Relaxed surfaces of Te5Sb2SAs2 (R3m)

Miller indices refer to the conventional cell with roughly a = 4.1 Å, c = 59.4 Å. A slab's termination, or an adsorbate's site, needn't be the most stable one. Unless it was free, the lattice is the bulk crystal's, which may come from another functional.

A (0001) slab (2 As, 1 S, 2 Sb and 5 Te atoms), relaxed in r2SCAN+rVV10 with the first 4 atoms held:
10
Lattice="4.0964 0 0 -2.0482 3.5475 0 0 0 31.1444" pbc="T T F"
As 0 0 12.088
Te 0 2.365 13.628
Te 2.048 1.183 16.783
Sb 0 0 18.57
Te 0 0 7.155
Sb 0 2.365 8.927
S 2.048 1.183 10.575
Te 0 2.365 20.609
As 2.048 1.183 22.45
Te 0 0 23.99

A (11-20) slab (12 As, 6 S, 12 Sb and 30 Te atoms), relaxed in r2SCAN+rVV10 with the first 20 atoms held:
60
Lattice="7.0951 0 0 2.365 20.0555 0 0 0 24.5209" pbc="T T F"
Te 7.095 0.09 11.236
Sb 2.365 1.87 11.236
S 4.73 3.516 11.236
As 7.095 5.039 11.236
Te 2.365 6.579 11.236
Te 4.73 9.733 11.236
Sb 7.095 11.52 11.236
Te 2.365 13.575 11.236
As 4.73 15.41 11.236
Te 7.095 16.955 11.236
Te 3.548 0.09 13.285
Sb 5.913 1.87 13.285
S 1.183 3.516 13.285
As 3.548 5.039 13.285
Te 5.913 6.579 13.285
Te 1.183 9.733 13.285
Sb 3.548 11.52 13.285
Te 5.913 13.575 13.285
As 8.278 15.41 13.285
Te 3.548 16.955 13.285
Te 4.598 10.044 6.845
Te 6.958 0.313 6.929
Sb 2.19 1.888 6.994
Sb 6.928 11.653 6.968
Te 2.53 13.639 6.958
Te 7.429 17.016 7.134
Te 2.733 6.765 7.176
S 4.829 3.619 7.281
As 7.682 5.265 7.265
As 5.251 15.592 7.259
S 1.371 3.601 8.656
As 3.989 5.041 8.839
As 8.68 15.307 8.819
Te 8.179 9.967 8.89
Sb 3.489 11.665 8.913
Te 6.089 13.632 8.931
Te 3.468 0.23 8.964
Sb 5.826 1.932 9.019
Te 6.23 6.628 9.114
Te 3.812 16.948 9.075
Te 2.683 6.628 15.406
Te 7.36 16.948 15.446
Sb 2.278 1.932 15.502
Te 7.016 0.23 15.557
Te 4.631 9.967 15.631
Sb 7.037 11.665 15.608
Te 2.542 13.632 15.59
As 7.536 5.041 15.682
As 5.133 15.307 15.702
S 4.919 3.601 15.865
S 1.282 3.619 17.24
As 4.134 5.265 17.256
Te 6.28 6.765 17.345
As 8.798 15.592 17.262
Te 3.881 17.016 17.386
Sb 5.738 1.888 17.526
Te 3.41 0.313 17.592
Sb 3.381 11.653 17.553
Te 6.077 13.639 17.563
Te 8.146 10.044 17.676

A (10-14) slab (16 As, 8 S, 16 Sb and 40 Te atoms), relaxed in r2SCAN+rVV10 with the first 28 atoms held:
80
Lattice="8.1927 0 0 0 20.6057 0 0 0 28.1702" pbc="T T F"
Te 2.048 19.879 11.808
Te 6.145 19.879 11.808
Te 2.048 9.202 11.896
Te 6.145 9.202 11.896
Sb 0 1.278 12.55
Sb 4.096 1.278 12.55
Sb 0 11.213 12.637
Sb 4.096 11.213 12.637
S 2.048 3.151 13.323
S 6.145 3.151 13.323
Te 2.048 13.484 13.316
Te 6.145 13.484 13.316
As 0 15.542 14.046
As 4.096 15.542 14.046
As 0 4.904 14.125
As 4.096 4.904 14.125
Te 2.048 17.316 14.842
Te 6.145 17.316 14.842
Te 2.048 6.674 14.922
Te 6.145 6.674 14.922
Te 0 0.088 15.26
Te 4.096 0.088 15.26
Te 0 10.016 15.349
Te 4.096 10.016 15.349
Sb 2.048 2.092 16.003
Sb 6.145 2.092 16.003
Sb 2.048 12.027 16.09
Sb 6.145 12.027 16.09
As 0 14.299 7.519
As 0 3.496 7.849
Te 2.108 15.745 8.134
Te 6.084 15.745 8.134
Te 2.117 5.051 8.225
Te 6.076 5.051 8.225
Te 4.096 18.89 8.302
Te 4.096 8.09 8.378
Te 0 18.893 8.354
Te 0 8.009 8.482
Sb 2.053 0.111 9.049
Sb 6.14 0.111 9.049
Sb 2.037 9.902 9.109
Sb 6.156 9.902 9.109
Te 0 12.774 9.691
S 0 2.49 9.879
Te 4.096 12.652 9.896
S 4.096 2.482 10.166
As 2.14 14.638 10.572
As 6.053 14.638 10.572
As 2.176 4.108 10.73
As 6.017 4.108 10.73
Te 4.096 16.485 11.469
Te 4.096 5.927 11.585
Te 0 16.49 11.569
Te 0 5.927 11.683
Te 4.096 14.22 16.958
Te 0 14.279 17.002
S 4.096 3.86 17.134
S 0 3.971 17.225
As 1.944 16.527 17.543
As 6.249 16.527 17.543
As 1.971 5.974 17.6
As 6.222 5.974 17.6
Te 4.096 7.685 18.187
Te 4.096 18.225 18.208
Te 0 18.261 18.184
Te 0 7.687 18.268
Te 2.026 0.905 18.73
Te 6.166 0.905 18.73
Te 2.09 11.063 18.966
Te 6.103 11.063 18.966
Sb 0 2.814 19.381
Sb 4.096 3.055 19.46
Sb 0 12.92 19.503
Sb 4.096 13.313 19.646
S 2.343 5.015 20.241
S 5.85 5.015 20.241
Te 2.047 15.475 20.426
Te 6.146 15.475 20.426
As 4.096 6.346 20.629
As 4.096 17.084 20.646

A (10-17) slab (16 As, 8 S, 16 Sb and 40 Te atoms), relaxed in r2SCAN+rVV10 with the first 30 atoms held:
80
Lattice="8.1927 0 0 -2.0482 21.6966 0 0 0 27.3969" pbc="T T F"
Te 2.048 15.706 11.535
Te 6.145 15.706 11.535
As 0 17.854 11.928
As 4.096 17.854 11.928
Te 2.048 1.437 12.307
Te 6.145 1.437 12.307
Te 2.048 19.733 12.431
Te 6.145 19.733 12.431
Sb 0 3.534 12.721
Sb 4.096 3.534 12.721
S 2.048 5.506 13.186
S 6.145 5.506 13.186
As 0 7.364 13.698
As 4.096 7.364 13.698
Te 0 12.606 14.094
Te 4.096 12.606 14.094
Te 2.048 9.239 14.204
Te 6.145 9.239 14.204
Sb 2.048 14.709 14.505
Sb 6.145 14.709 14.505
Te 0 17.059 14.814
Te 4.096 17.059 14.814
As 2.048 19.207 15.207
As 6.145 19.207 15.207
Te 0 2.79 15.586
Te 4.096 2.79 15.586
Te 0 21.086 15.711
Te 4.096 21.086 15.711
Sb 2.048 4.887 16
Sb 6.145 4.887 16
Te 4.095 9.565 7.465
Te 0.046 9.449 7.601
As -0.01 4.951 7.702
Te 2.179 6.443 7.754
Te 6.136 6.642 7.9
Sb 6.203 11.4 7.903
Sb 2.035 11.501 7.892
Te 0.007 14.243 8.2
Te 4.093 14.209 8.195
As 2.031 16.009 8.867
As 6.151 16.33 8.947
Te 2.036 21.537 9.015
Te 6.141 21.576 9.001
Te -0.009 18.241 9.27
Te 4.108 18.257 9.288
Sb 2.062 1.809 9.441
Sb 6.137 1.758 9.434
S 0.035 4.247 9.854
S 4.004 4.215 10.098
As 2.373 5.812 10.354
As 6.243 6.229 10.538
Te 2.057 11.221 10.737
Te 6.137 11.224 10.763
Te 4.123 7.927 11.014
Sb 4.107 13.321 11.025
Te -0.015 8.027 11.126
Sb 0.004 13.318 11.101
S 4.088 6.794 16.824
S 0.005 6.919 16.919
As 1.954 8.964 17.016
As 6.198 8.995 16.968
Te 4.086 10.769 17.248
Te -0.011 10.782 17.337
Te 2.039 14.173 17.3
Te 6.153 14.168 17.29
Sb 4.092 16.466 17.647
Sb 0.002 16.458 17.652
Te 2.047 18.554 18.161
Te 6.143 18.552 18.16
As 0 20.911 18.384
As 4.093 20.906 18.383
Te -0.004 0.912 18.898
Te 2.035 4.113 18.875
Te 6.138 4.122 18.865
Te 4.094 0.89 18.97
Sb -0.001 6.093 19.22
Sb 4.091 6.353 19.243
S 2.311 8.461 19.657
S 5.831 8.454 19.703
As 4.082 9.822 19.875
